Relaxed structures: Pm-3m TaIr3(111) on P-3m1 HfTe2(0001)

4 cells of TaIr3(111) on 7 of HfTe2(0001), with [1-10] along [5-4-10]; the film is strained by −4.6% and −4.6% in the plane and +1.8% along its normal. The learned potential PET-MAD placed the film on the substrate, for up to three pairs of terminations. DFT then relaxed up to 6 Å on each side of the interface, with the rest of the substrate held and the rest of the film rigid, and the same atoms of each slab alone.

The interface (14 Hf, 72 Ir, 24 Ta and 28 Te atoms), relaxed in r2SCAN+rVV10:
138
Lattice="-1.982 10.2989 0 -7.9281 -6.8659 0 0 0 38.4" pbc="T T F"
Te -7.931 -2.292 7.056
Te -3.967 -2.292 7.056
Te -5.949 1.141 7.056
Te -1.985 1.141 7.056
Te -7.931 4.574 7.056
Te -3.967 4.574 7.056
Te -1.985 8.007 7.056
Hf -5.95 -3.442 8.81
Hf -7.932 -0.009 8.81
Hf -3.968 -0.009 8.81
Hf -5.95 3.424 8.81
Hf -1.986 3.424 8.81
Hf -3.968 6.857 8.81
Hf -1.986 10.29 8.81
Te -7.932 -4.578 10.557
Te -5.95 -1.145 10.557
Te -1.986 -1.145 10.557
Te -7.932 2.288 10.557
Te -3.968 2.288 10.557
Te -5.95 5.721 10.557
Te -1.986 5.721 10.557
Te -3.932 -2.314 13.789
Te -7.957 -2.243 13.82
Te -1.981 1.117 13.839
Te -7.953 4.541 13.791
Te -3.977 4.604 13.835
Te -6.011 1.14 13.864
Te -1.986 8.014 13.91
Hf -5.959 -3.444 15.429
Hf -4.002 -0.048 15.493
Hf -1.989 3.418 15.504
Hf -5.961 3.466 15.52
Hf -7.901 -6.826 15.6
Hf -7.958 -0.024 15.638
Hf -3.989 6.879 15.593
Te -3.977 2.255 17.171
Te -7.904 -4.479 17.314
Te -5.92 -1.239 17.308
Te -1.976 -1.102 17.339
Te -7.911 2.295 17.448
Te -6.017 5.716 17.363
Te -2.049 5.682 17.436
Ir -7.681 -3.708 19.907
Ir -5.655 -1.959 19.898
Ir -8.641 1.427 19.933
Ir -7.15 5.72 19.944
Ir -2.712 6.592 19.941
Ir -3.196 9.18 19.897
Ta -8.132 -1.134 20.004
Ir -3.684 -0.249 20.024
Ir -6.16 0.602 20.025
Ir -1.728 1.436 20.04
Ta -4.191 2.312 19.979
Ir -6.664 3.148 19.964
Ta -9.154 4.036 20
Ir -2.225 4.014 19.982
Ir -4.682 4.867 19.989
Ta -5.181 7.449 20.006
Ta -6.17 -3.417 22.111
Ta -3.202 5.163 22.148
Ir -8.634 -2.56 22.218
Ir -4.195 -1.714 22.23
Ir -9.136 0.018 22.212
Ta -2.21 0.015 22.174
Ta -7.164 1.733 22.151
Ir -9.65 2.595 22.208
Ir -2.704 2.6 22.246
Ir -5.188 3.451 22.249
Ir -7.667 4.314 22.225
Ir -3.694 7.731 22.208
Ir -8.147 -5.136 22.254
Ir -6.672 -0.847 22.266
Ir -4.688 0.868 22.26
Ir -5.676 6.028 22.258
Ir -6.665 -4.845 24.504
Ir -4.689 -3.13 24.509
Ir -7.162 -2.277 24.51
Ir -2.701 -1.415 24.513
Ir -7.658 0.304 24.514
Ir -0.723 0.302 24.514
Ir -3.194 1.159 24.509
Ir -5.68 2.016 24.507
Ir -8.152 2.875 24.506
Ir -3.695 3.738 24.512
Ir -1.716 5.451 24.505
Ir -4.188 6.307 24.509
Ta -5.179 -0.556 24.566
Ta -1.217 2.88 24.564
Ta -6.174 4.594 24.565
Ta -2.207 8.027 24.553
Ir -7.659 -3.705 26.814
Ir -5.677 -1.988 26.814
Ta -8.154 -1.13 26.814
Ir -3.695 -0.272 26.814
Ir -6.172 0.586 26.814
Ir -8.65 1.445 26.814
Ir -1.713 1.445 26.814
Ta -4.19 2.303 26.814
Ir -6.668 3.161 26.814
Ta -9.145 4.019 26.814
Ir -2.208 4.019 26.814
Ir -4.686 4.878 26.814
Ir -7.163 5.736 26.814
Ir -2.704 6.594 26.814
Ta -5.181 7.452 26.814
Ir -3.199 9.169 26.814
Ir -8.153 -5.137 29.078
Ir -8.649 -2.561 29.079
Ir -4.189 -1.704 29.078
Ir -6.667 -0.844 29.078
Ir -9.144 0.013 29.078
Ir -4.685 0.872 29.079
Ir -9.64 2.588 29.079
Ir -2.703 2.589 29.078
Ir -5.18 3.446 29.078
Ir -7.658 4.305 29.078
Ir -5.676 6.021 29.079
Ir -3.694 7.738 29.078
Ta -6.171 -3.419 29.155
Ta -2.207 0.014 29.155
Ta -7.162 1.73 29.155
Ta -3.198 5.163 29.155
Ir -6.661 -4.84 31.331
Ir -4.698 -3.139 31.33
Ir -7.155 -2.288 31.327
Ir -2.697 -1.407 31.331
Ir -7.652 0.309 31.331
Ir -0.734 0.295 31.33
Ir -3.191 1.145 31.327
Ir -5.689 2.011 31.33
Ir -8.146 2.862 31.327
Ir -3.688 3.742 31.331
Ir -1.725 5.444 31.33
Ir -4.181 6.295 31.327
Ta -5.179 -0.56 31.354
Ta -1.215 2.873 31.354
Ta -6.17 4.589 31.354
Ta -2.206 8.022 31.354

The strained slab of Pm-3m TaIr3(111) alone (72 Ir and 24 Ta atoms), relaxed in r2SCAN+rVV10:
96
Lattice="-1.982 10.2989 0 -7.9281 -6.8659 0 0 0 25.6" pbc="T T F"
Ir -7.647 -3.696 7.069
Ir -5.686 -2 7.073
Ta -8.155 -1.116 7.117
Ir -3.683 -0.263 7.069
Ir -6.185 0.604 7.07
Ir -1.722 1.433 7.073
Ir -8.638 1.454 7.069
Ta -4.19 2.317 7.117
Ir -6.677 3.149 7.073
Ta -9.146 4.033 7.117
Ir -2.221 4.037 7.07
Ir -4.674 4.887 7.069
Ir -7.176 5.753 7.07
Ir -2.713 6.582 7.073
Ta -5.181 7.466 7.117
Ir -3.212 9.186 7.07
Ta -6.178 -3.419 9.225
Ta -2.214 0.014 9.225
Ta -7.169 1.73 9.225
Ta -3.205 5.163 9.225
Ir -8.159 -5.134 9.366
Ir -8.655 -2.561 9.371
Ir -4.195 -1.701 9.366
Ir -6.672 -0.843 9.367
Ir -9.15 0.016 9.366
Ir -4.691 0.872 9.371
Ir -9.646 2.588 9.371
Ir -2.708 2.59 9.367
Ir -5.186 3.449 9.366
Ir -7.663 4.307 9.367
Ir -5.682 6.021 9.371
Ir -3.699 7.74 9.367
Ir -6.67 -4.841 11.626
Ir -4.693 -3.129 11.623
Ir -7.164 -2.273 11.623
Ir -2.706 -1.408 11.625
Ir -7.661 0.308 11.625
Ir -0.729 0.304 11.623
Ir -3.2 1.16 11.623
Ir -5.684 2.021 11.623
Ir -8.155 2.877 11.623
Ir -3.697 3.741 11.626
Ir -1.72 5.454 11.623
Ir -4.191 6.31 11.623
Ta -5.185 -0.553 11.662
Ta -1.221 2.88 11.662
Ta -6.176 4.597 11.662
Ta -2.212 8.03 11.662
Ir -7.663 -3.701 13.929
Ir -5.681 -1.985 13.929
Ta -8.159 -1.127 13.929
Ir -3.699 -0.269 13.929
Ir -6.177 0.59 13.929
Ir -8.654 1.448 13.929
Ir -1.717 1.448 13.929
Ta -4.195 2.306 13.929
Ir -6.672 3.164 13.929
Ta -9.15 4.023 13.929
Ir -2.213 4.023 13.929
Ir -4.69 4.881 13.929
Ir -7.168 5.739 13.929
Ir -2.708 6.598 13.929
Ta -5.186 7.456 13.929
Ir -3.204 9.172 13.929
Ir -8.157 -5.133 16.193
Ir -8.653 -2.558 16.194
Ir -4.193 -1.701 16.193
Ir -6.671 -0.841 16.193
Ir -9.148 0.016 16.193
Ir -4.689 0.875 16.194
Ir -9.645 2.591 16.194
Ir -2.707 2.592 16.193
Ir -5.184 3.449 16.193
Ir -7.662 4.309 16.193
Ir -5.68 6.024 16.194
Ir -3.698 7.741 16.193
Ta -6.176 -3.416 16.27
Ta -2.212 0.017 16.27
Ta -7.167 1.733 16.27
Ta -3.203 5.166 16.27
Ir -6.665 -4.837 18.446
Ir -4.702 -3.135 18.445
Ir -7.159 -2.284 18.442
Ir -2.701 -1.404 18.446
Ir -7.656 0.313 18.446
Ir -0.738 0.298 18.445
Ir -3.195 1.149 18.442
Ir -5.693 2.014 18.445
Ir -8.15 2.865 18.442
Ir -3.692 3.746 18.446
Ir -1.729 5.447 18.445
Ir -4.186 6.298 18.442
Ta -5.184 -0.557 18.469
Ta -1.22 2.876 18.469
Ta -6.175 4.593 18.469
Ta -2.211 8.026 18.469
